Relaxed structures from a DFT study of Zr vacancy in ZrAl (Cmcm)

They can include metastable forms and reference structures, such as a clean host or a free molecule. Learned potentials proposed many of the starting structures, and made any amorphous part.

A periodic cell (Al48Zr47), relaxed in r2SCAN:
95
Lattice="-10.1082 0 8.5506 -10.1082 0 -8.5506 0 -10.9038 8.5506" pbc="T T T"
Zr -10.071 -1.739 -5.289
Al -10.111 -6.222 -3.197
Zr -11.813 -3.718 -3.249
Al -15.139 -0.765 -3.2
Al -11.83 -0.797 -3.201
Al -8.252 -0.794 -3.19
Al -5.226 -0.794 -3.19
Zr -8.381 -3.741 -3.102
Zr -11.822 -7.22 -1.07
Zr -8.419 -7.155 -1.07
Al -13.478 -4.695 -1.07
Al -10.202 -4.669 -1.07
Al -6.74 -1.976 -1.069
Zr -13.515 -1.768 -1.069
Zr -16.847 -1.722 -1.069
Zr -10.004 -1.72 -1.07
Zr -3.475 -1.721 -1.07
Al -6.738 -6.203 1.041
Zr -8.38 -3.742 0.963
Zr -5.096 -3.742 0.964
Zr -10.116 -9.15 1.055
Al -13.5 -6.25 1.078
Al -10.11 -6.222 1.057
Zr -15.176 -3.706 1.062
Zr -11.814 -3.718 1.11
Al -18.555 -0.765 1.06
Al -15.139 -0.765 1.061
Al -11.829 -0.797 1.062
Al -8.253 -0.794 1.05
Al -5.225 -0.794 1.051
Al -1.647 -0.797 1.061
Zr -16.847 -1.755 3.125
Zr -3.406 -1.739 3.15
Al -11.793 -10.129 3.206
Al -8.431 -10.142 3.19
Zr -15.179 -7.201 3.22
Zr -11.793 -7.183 3.206
Zr -8.406 -7.201 3.192
Zr -5.071 -7.201 3.192
Al -16.847 -4.662 3.245
Al -13.537 -4.673 3.23
Al -10.047 -4.673 3.182
Al -6.739 -4.662 3.166
Al -3.429 -4.673 3.182
Zr -10.071 -1.739 3.15
Zr -6.738 -1.756 3.286
Zr -13.514 -1.739 3.262
Zr -6.739 -9.07 5.242
Zr -16.847 -9.155 5.342
Al -10.085 -6.25 5.333
Al -6.738 -6.191 5.332
Al -3.392 -6.25 5.333
Zr -11.771 -3.718 5.302
Zr -8.409 -3.706 5.349
Zr -5.068 -3.706 5.349
Al -11.756 -0.797 5.35
Zr -10.065 -9.233 5.377
Zr -3.412 -9.233 5.377
Zr -13.469 -9.15 5.356
Al -16.847 -6.203 5.37
Al -13.475 -6.222 5.354
Zr -15.204 -3.742 5.448
Al -8.446 -0.765 5.351
Al -11.809 -10.159 7.481
Al -1.668 -10.159 7.481
Al -18.531 -10.111 7.481
Al -15.162 -10.112 7.481
Al -8.276 -10.129 7.481
Al -5.201 -10.128 7.481
Zr -15.166 -7.155 7.481
Zr -11.763 -7.221 7.481
Zr -8.398 -7.19 7.481
Zr -5.079 -7.19 7.481
Al -13.384 -4.669 7.481
Al -10.106 -4.695 7.481
Al -6.738 -4.666 7.481
Zr -10.07 -1.768 7.481
Zr -16.847 -9.155 9.621
Zr -10.066 -9.233 9.585
Zr -3.412 -9.233 9.585
Zr -13.469 -9.15 9.606
Al -13.475 -6.222 9.608
Al -10.085 -6.25 9.628
Al -6.739 -6.191 9.63
Zr -8.409 -3.706 9.612
Zr -6.739 -9.07 9.72
Zr -11.771 -3.718 9.66
Al -15.155 -10.142 11.741
Al -11.793 -10.129 11.756
Al -8.43 -10.142 11.772
Al -5.047 -10.142 11.772
Zr -11.793 -7.183 11.756
Zr -8.406 -7.201 11.77
Al -10.048 -4.673 11.78
Zr -10.116 -9.15 13.907

A periodic cell (Al48Zr47), relaxed in r2SCAN:
95
Lattice="-10.1082 0 8.5506 -10.1082 0 -8.5506 0 -10.9038 8.5506" pbc="T T T"
Zr -10.069 -1.732 -5.272
Al -10.105 -6.218 -3.208
Zr -11.78 -3.713 -3.185
Zr -8.435 -3.723 -3.235
Al -15.124 -0.767 -3.206
Al -11.86 -0.784 -3.214
Al -8.216 -0.808 -3.135
Al -5.261 -0.808 -3.135
Zr -11.778 -7.191 -1.069
Zr -8.425 -7.198 -1.069
Al -13.491 -4.699 -1.069
Al -10.069 -4.662 -1.069
Al -6.738 -4.672 -1.069
Zr -13.491 -1.77 -1.069
Zr -16.847 -1.709 -1.069
Zr -10.133 -1.709 -1.069
Zr -3.344 -1.71 -1.069
Zr -11.78 -3.713 1.047
Al -8.216 -0.808 0.997
Al -5.261 -0.808 0.997
Zr -10.102 -9.141 1.078
Al -13.475 -6.252 1.064
Al -10.105 -6.218 1.07
Al -6.738 -6.222 1.064
Zr -15.154 -3.71 1.073
Zr -8.435 -3.723 1.097
Zr -5.041 -3.723 1.097
Al -18.57 -0.767 1.067
Al -15.124 -0.767 1.067
Al -11.86 -0.784 1.076
Al -1.617 -0.784 1.076
Zr -16.847 -1.738 3.132
Zr -10.068 -1.732 3.134
Zr -3.408 -1.732 3.134
Al -11.793 -10.135 3.206
Al -8.418 -10.142 3.218
Zr -15.166 -7.182 3.21
Zr -11.792 -7.207 3.206
Zr -8.418 -7.182 3.202
Zr -5.058 -7.182 3.202
Al -16.846 -4.666 3.209
Al -13.444 -4.678 3.193
Al -10.14 -4.678 3.219
Al -6.738 -4.666 3.203
Al -3.336 -4.678 3.219
Zr -13.517 -1.732 3.278
Zr -6.739 -1.738 3.28
Zr -16.847 -9.18 5.342
Zr -13.484 -9.141 5.334
Zr -6.739 -9.079 5.287
Al -10.11 -6.252 5.349
Al -3.367 -6.252 5.348
Al -16.846 -6.222 5.349
Al -13.48 -6.218 5.342
Al -6.738 -6.191 5.341
Zr -15.149 -3.723 5.315
Zr -8.431 -3.71 5.339
Zr -5.046 -3.71 5.339
Al -11.725 -0.784 5.336
Al -8.461 -0.767 5.345
Zr -10.085 -9.222 5.371
Zr -3.392 -9.222 5.371
Zr -11.804 -3.713 5.366
Al -18.547 -10.125 7.481
Al -15.147 -10.126 7.481
Al -11.831 -10.135 7.481
Al -8.331 -10.121 7.481
Al -5.147 -10.121 7.482
Al -1.646 -10.135 7.481
Zr -15.16 -7.198 7.481
Zr -11.807 -7.191 7.481
Zr -8.398 -7.185 7.481
Zr -5.078 -7.185 7.481
Al -13.516 -4.663 7.481
Al -10.094 -4.7 7.481
Al -6.738 -4.646 7.481
Zr -10.094 -1.77 7.481
Zr -16.847 -9.18 9.621
Zr -10.085 -9.223 9.592
Zr -3.392 -9.222 9.592
Zr -13.484 -9.141 9.628
Al -10.109 -6.252 9.614
Al -13.48 -6.218 9.621
Al -6.738 -6.191 9.622
Zr -11.804 -3.713 9.597
Zr -8.431 -3.71 9.624
Zr -6.739 -9.079 9.676
Al -8.418 -10.142 11.745
Al -5.059 -10.142 11.744
Al -10.14 -4.678 11.744
Al -15.167 -10.142 11.769
Al -11.793 -10.135 11.757
Zr -11.792 -7.207 11.757
Zr -8.419 -7.182 11.761
Zr -10.102 -9.141 13.885

A periodic cell (Al48Zr47), relaxed in r2SCAN:
95
Lattice="-10.1082 0 8.5506 -10.1082 0 -8.5506 0 -10.9038 8.5506" pbc="T T T"
Zr -10.098 -1.729 -5.297
Al -10.115 -6.217 -3.208
Zr -11.758 -3.684 -3.199
Zr -8.425 -3.743 -3.208
Al -15.103 -0.773 -3.193
Al -11.889 -0.784 -3.213
Al -5.021 -0.787 -3.186
Al -6.703 -2.014 -1.193
Zr -11.789 -7.199 -1.064
Zr -8.427 -7.184 -1.071
Al -6.727 -4.752 -1.075
Al -13.476 -4.69 -1.071
Al -10.098 -4.654 -1.071
Zr -16.864 -1.717 -1.092
Zr -10.035 -1.685 -1.129
Zr -13.496 -1.766 -1.02
Zr -3.417 -1.709 -1.019
Zr -8.403 -3.69 1.028
Zr -5.063 -3.7 1.043
Al -11.779 -0.786 1.046
Al -8.229 -0.789 1.024
Al -5.275 -0.791 1.029
Zr -10.096 -9.145 1.076
Al -13.477 -6.253 1.068
Al -10.103 -6.212 1.069
Al -6.733 -6.227 1.076
Zr -15.165 -3.711 1.072
Zr -11.784 -3.708 1.064
Al -18.534 -0.769 1.084
Al -15.217 -0.782 1.089
Al -1.626 -0.778 1.073
Zr -3.417 -1.733 3.116
Al -8.441 -10.172 3.234
Al -11.804 -10.124 3.206
Zr -15.168 -7.19 3.206
Zr -11.789 -7.189 3.216
Zr -8.413 -7.211 3.2
Zr -5.059 -7.191 3.22
Al -16.844 -4.663 3.22
Al -13.47 -4.674 3.204
Al -10.088 -4.673 3.201
Al -6.75 -4.656 3.191
Al -3.363 -4.668 3.21
Zr -16.886 -1.732 3.243
Zr -13.483 -1.739 3.199
Zr -10.062 -1.733 3.153
Zr -6.746 -1.728 3.317
Zr -16.842 -9.187 5.34
Zr -13.494 -9.132 5.348
Zr -6.749 -9.091 5.266
Al -10.084 -6.251 5.343
Al -16.84 -6.24 5.339
Al -13.487 -6.211 5.343
Al -6.756 -6.196 5.337
Al -3.353 -6.233 5.343
Zr -8.429 -3.694 5.345
Zr -5.068 -3.713 5.349
Al -11.768 -0.798 5.347
Zr -10.091 -9.225 5.37
Zr -3.38 -9.203 5.376
Zr -15.181 -3.695 5.352
Zr -11.769 -3.728 5.35
Al -8.477 -0.754 5.354
Al -8.26 -10.196 7.431
Al -18.543 -10.12 7.487
Al -15.162 -10.134 7.494
Al -11.829 -10.138 7.475
Al -5.196 -10.114 7.474
Al -1.642 -10.144 7.488
Zr -15.157 -7.206 7.485
Zr -11.788 -7.197 7.473
Zr -8.398 -7.221 7.474
Zr -5.072 -7.173 7.472
Al -13.481 -4.668 7.476
Al -10.08 -4.701 7.489
Al -6.758 -4.657 7.486
Zr -10.08 -1.767 7.492
Zr -16.86 -9.164 9.626
Zr -13.485 -9.173 9.63
Zr -10.046 -9.234 9.562
Zr -3.416 -9.232 9.578
Al -10.095 -6.255 9.616
Al -13.478 -6.228 9.62
Al -6.747 -6.186 9.621
Zr -11.799 -3.712 9.604
Zr -8.422 -3.689 9.642
Zr -6.75 -9.068 9.701
Al -11.762 -10.136 11.746
Al -10.122 -4.678 11.745
Al -15.184 -10.138 11.767
Al -8.437 -10.13 11.767
Al -5.054 -10.137 11.761
Zr -11.792 -7.206 11.751
Zr -8.418 -7.18 11.768
Zr -10.12 -9.14 13.902

A periodic cell (Al48Zr47), relaxed in r2SCAN:
95
Lattice="-10.1082 0 8.5506 -10.1082 0 -8.5506 0 -10.9038 8.5506" pbc="T T T"
Zr -10.005 -1.634 -5.182
Al -10.052 -6.194 -3.214
Zr -11.783 -3.722 -3.191
Al -15.156 -0.772 -3.211
Al -11.865 -0.768 -3.197
Al -5.263 -0.818 -3.16
Zr -8.393 -3.592 -3.146
Zr -8.164 -0.013 -2.146
Zr -11.766 -7.189 -1.087
Al -6.746 -4.79 -1.064
Al -13.493 -4.699 -1.059
Al -10.066 -4.695 -1.066
Zr -13.522 -1.778 -1.078
Zr -16.877 -1.699 -1.06
Zr -3.394 -1.664 -1.091
Zr -8.43 -7.222 -1.04
Al -6.545 -2.147 -1.015
Zr -10.204 -1.773 -1.013
Al -8.184 -0.748 0.859
Zr -11.78 -3.701 1.046
Zr -5.031 -3.715 1.043
Al -5.215 -0.786 1.021
Al -13.451 -6.257 1.072
Al -6.708 -6.251 1.091
Al -10.121 -6.236 1.08
Zr -15.188 -3.736 1.083
Zr -8.402 -3.731 1.069
Al -15.159 -0.775 1.079
Al -11.914 -0.767 1.086
Al -1.597 -0.799 1.091
Al -18.557 -0.748 1.112
Zr -10.04 -9.167 1.204
Zr -16.868 -1.816 3.128
Zr -10.04 -1.74 3.069
Al -11.914 -10.14 3.187
Zr -15.188 -7.172 3.19
Zr -11.78 -7.207 3.229
Zr -8.402 -7.177 3.205
Zr -5.031 -7.194 3.232
Al -16.897 -4.698 3.226
Al -13.451 -4.651 3.202
Al -10.12 -4.672 3.194
Al -6.708 -4.658 3.183
Al -3.347 -4.68 3.208
Zr -3.419 -1.755 3.151
Zr -13.55 -1.667 3.317
Zr -6.759 -1.725 3.251
Al -8.184 -10.159 3.411
Zr -16.877 -9.208 5.333
Zr -10.201 -9.135 5.287
Al -6.548 -8.764 5.293
Al -16.879 -6.254 5.341
Al -13.493 -6.208 5.333
Al -10.065 -6.214 5.34
Al -6.747 -6.119 5.339
Zr -15.187 -3.725 5.348
Zr -8.43 -3.686 5.314
Zr -5.043 -3.71 5.348
Al -11.664 -0.777 5.329
Al -8.48 -0.768 5.328
Zr -3.394 -9.243 5.365
Zr -13.522 -9.13 5.351
Al -3.353 -6.248 5.354
Zr -11.766 -3.719 5.36
Al -5.263 -10.09 7.434
Zr -8.394 -7.314 7.422
Al -18.589 -10.14 7.496
Al -15.155 -10.136 7.484
Al -11.866 -10.139 7.47
Al -1.556 -10.131 7.495
Zr -15.152 -7.198 7.477
Zr -11.782 -7.186 7.465
Zr -5.078 -7.182 7.476
Al -13.461 -4.659 7.47
Al -10.053 -4.714 7.488
Al -6.771 -4.654 7.483
Zr -10.066 -1.796 7.492
Zr -10.008 -9.273 9.458
Zr -3.442 -9.241 9.508
Zr -16.867 -9.184 9.572
Al -10.073 -6.27 9.61
Al -13.456 -6.228 9.616
Al -6.788 -6.209 9.598
Zr -11.777 -3.727 9.607
Zr -8.419 -3.676 9.632
Zr -13.528 -9.152 9.673
Zr -6.76 -9.091 9.694
Al -8.448 -10.16 11.711
Al -11.707 -10.108 11.734
Al -5.052 -10.133 11.745
Zr -8.419 -7.232 11.743
Al -15.324 -10.122 11.803
Zr -11.777 -7.18 11.768
Al -10.072 -4.637 11.766
Zr -10.066 -9.112 13.882

A periodic cell (Al48Zr47), relaxed in r2SCAN:
95
Lattice="-10.1082 0 8.5506 -10.1082 0 -8.5506 0 -10.9038 8.5506" pbc="T T T"
Zr -9.969 -1.643 -5.18
Al -4.798 -0.86 -3.255
Al -10.073 -6.188 -3.209
Zr -11.799 -3.712 -3.193
Zr -8.37 -3.658 -3.19
Al -15.084 -0.774 -3.2
Al -11.872 -0.777 -3.207
Zr -7.63 -0.495 -3.166
Zr -9.94 -1.635 -1.184
Zr -11.801 -7.196 -1.109
Zr -8.439 -7.208 -1.058
Al -6.744 -4.79 -1.058
Al -13.484 -4.701 -1.065
Al -10.091 -4.637 -1.072
Zr -16.849 -1.701 -1.095
Al -6.699 -2.157 -0.971
Zr -13.482 -1.779 -1.036
Zr -3.425 -1.705 -0.967
Al -18.606 -0.772 1.018
Al -11.734 -0.773 1.028
Al -5.272 -0.786 1.049
Zr -10.107 -9.124 1.056
Al -13.441 -6.271 1.078
Al -10.14 -6.209 1.057
Al -6.742 -6.247 1.083
Zr -15.163 -3.718 1.06
Zr -11.785 -3.697 1.068
Zr -8.413 -3.729 1.083
Zr -5.064 -3.738 1.069
Al -8.278 -0.782 1.064
Al -1.583 -0.783 1.081
Al -15.163 -0.744 1.054
Zr -16.866 -1.816 3.033
Al -8.395 -10.082 3.112
Zr -13.433 -1.745 3.098
Zr -3.402 -1.747 3.125
Al -11.86 -10.117 3.176
Zr -15.162 -7.202 3.204
Zr -11.774 -7.193 3.235
Zr -8.42 -7.191 3.181
Zr -5.035 -7.176 3.165
Al -16.846 -4.71 3.209
Al -13.485 -4.677 3.205
Al -10.103 -4.685 3.211
Al -6.735 -4.679 3.212
Al -3.358 -4.678 3.208
Zr -10.094 -1.746 3.19
Zr -6.745 -1.729 3.315
Zr -16.839 -9.207 5.342
Zr -10.108 -9.239 5.347
Zr -13.471 -9.121 5.344
Al -16.85 -6.255 5.342
Al -10.056 -6.256 5.344
Al -13.507 -6.2 5.341
Al -6.712 -6.218 5.341
Al -3.432 -6.243 5.348
Zr -11.783 -3.734 5.345
Zr -8.427 -3.703 5.347
Zr -5.04 -3.692 5.342
Al -11.829 -0.794 5.338
Zr -3.425 -9.194 5.374
Zr -15.225 -3.705 5.353
Al -8.472 -0.769 5.35
Al -5.422 -10.163 7.387
Al -18.594 -10.136 7.449
Zr -10.123 -1.787 7.433
Al -15.101 -10.132 7.469
Al -11.845 -10.12 7.496
Al -1.638 -10.146 7.469
Zr -15.147 -7.204 7.493
Zr -11.781 -7.189 7.451
Zr -8.409 -7.158 7.513
Zr -5.066 -7.192 7.52
Al -13.494 -4.666 7.472
Al -10.103 -4.7 7.48
Al -6.727 -4.664 7.469
Al -8.382 -10.006 7.591
Zr -3.48 -9.27 9.492
Zr -16.862 -9.171 9.496
Zr -10.09 -9.172 9.637
Al -13.429 -6.235 9.61
Al -10.146 -6.22 9.638
Al -6.736 -6.199 9.618
Zr -11.812 -3.695 9.598
Zr -8.42 -3.715 9.603
Zr -13.532 -9.18 9.701
Zr -6.749 -9.078 9.781
Al -11.764 -10.135 11.765
Al -8.462 -10.145 11.791
Al -5.013 -10.144 11.769
Zr -11.806 -7.197 11.798
Zr -8.427 -7.191 11.751
Al -10.116 -4.631 11.759
Al -15.455 -10.115 11.853
Zr -10.129 -9.133 13.892

A periodic cell (Al48Zr47), relaxed in r2SCAN:
95
Lattice="-10.1082 0 8.5506 -10.1082 0 -8.5506 0 -10.9038 8.5506" pbc="T T T"
Zr -10.093 -1.733 -5.383
Al -8.51 -0.895 -3.264
Al -10.122 -6.208 -3.205
Zr -8.407 -3.754 -3.231
Zr -11.824 -3.728 -3.186
Al -15.089 -0.756 -3.187
Al -11.81 -0.797 -3.206
Zr -11.824 -7.196 -1.09
Zr -8.454 -7.203 -1.065
Al -6.757 -4.76 -1.071
Al -13.538 -4.713 -1.067
Al -10.102 -4.661 -1.074
Al -6.787 -2.114 -1.129
Zr -13.482 -1.775 -1.06
Zr -16.833 -1.696 -1.083
Zr -3.446 -1.725 -1.1
Zr -10.043 -1.682 -1.019
Zr -11.805 -3.703 1.034
Zr -5.071 -3.708 1.048
Al -5.339 -0.782 0.98
Zr -10.09 -9.18 1.103
Al -13.517 -6.245 1.058
Al -10.152 -6.233 1.057
Al -6.748 -6.229 1.071
Zr -15.169 -3.681 1.084
Zr -8.436 -3.741 1.086
Al -18.511 -0.764 1.055
Al -15.157 -0.756 1.065
Al -11.849 -0.773 1.081
Al -8.256 -0.813 1.107
Al -1.683 -0.77 1.056
Zr -16.84 -1.817 3.129
Zr -3.423 -1.727 3.137
Al -11.781 -10.144 3.234
Al -8.242 -10.117 3.244
Zr -15.17 -7.192 3.224
Zr -11.809 -7.222 3.196
Zr -5.071 -7.186 3.182
Zr -8.439 -7.139 3.18
Al -16.838 -4.699 3.212
Al -13.466 -4.659 3.193
Al -10.174 -4.68 3.205
Al -3.371 -4.668 3.195
Al -6.723 -4.643 3.178
Zr -10.079 -1.759 3.154
Zr -13.524 -1.684 3.25
Zr -6.745 -1.724 3.351
Zr -3.419 -9.205 5.248
Al -6.71 -8.69 5.164
Zr -13.461 -9.131 5.339
Al -16.849 -6.258 5.346
Al -13.478 -6.211 5.338
Al -10.142 -6.238 5.331
Al -3.421 -6.239 5.341
Al -6.732 -6.092 5.314
Zr -15.176 -3.741 5.332
Zr -8.441 -3.704 5.323
Zr -5.039 -3.676 5.332
Al -11.748 -0.773 5.34
Zr -16.853 -9.203 5.367
Zr -9.98 -9.238 5.413
Zr -11.844 -3.681 5.371
Al -8.505 -0.771 5.376
Zr -7.754 -10.149 7.41
Zr -5.154 -7.244 7.448
Al -18.572 -10.136 7.485
Al -15.097 -10.121 7.479
Al -11.834 -10.132 7.489
Al -4.869 -10.113 7.47
Al -1.723 -10.129 7.478
Zr -15.147 -7.192 7.484
Zr -11.805 -7.197 7.474
Zr -8.402 -7.165 7.452
Al -13.511 -4.673 7.479
Al -10.108 -4.69 7.478
Al -6.729 -4.642 7.483
Zr -10.131 -1.759 7.508
Zr -16.841 -9.158 9.527
Zr -9.976 -9.243 9.505
Al -10.138 -6.254 9.622
Al -13.466 -6.223 9.618
Al -6.739 -6.186 9.616
Zr -11.815 -3.691 9.59
Zr -8.428 -3.709 9.631
Zr -13.515 -9.164 9.691
Zr -3.372 -9.188 9.682
Zr -6.743 -9.08 9.796
Al -11.697 -10.124 11.743
Al -10.156 -4.68 11.748
Al -15.353 -10.176 11.811
Al -8.483 -10.135 11.807
Al -5.039 -10.148 11.789
Zr -11.821 -7.203 11.784
Zr -8.436 -7.182 11.775
Zr -10.123 -9.124 13.942
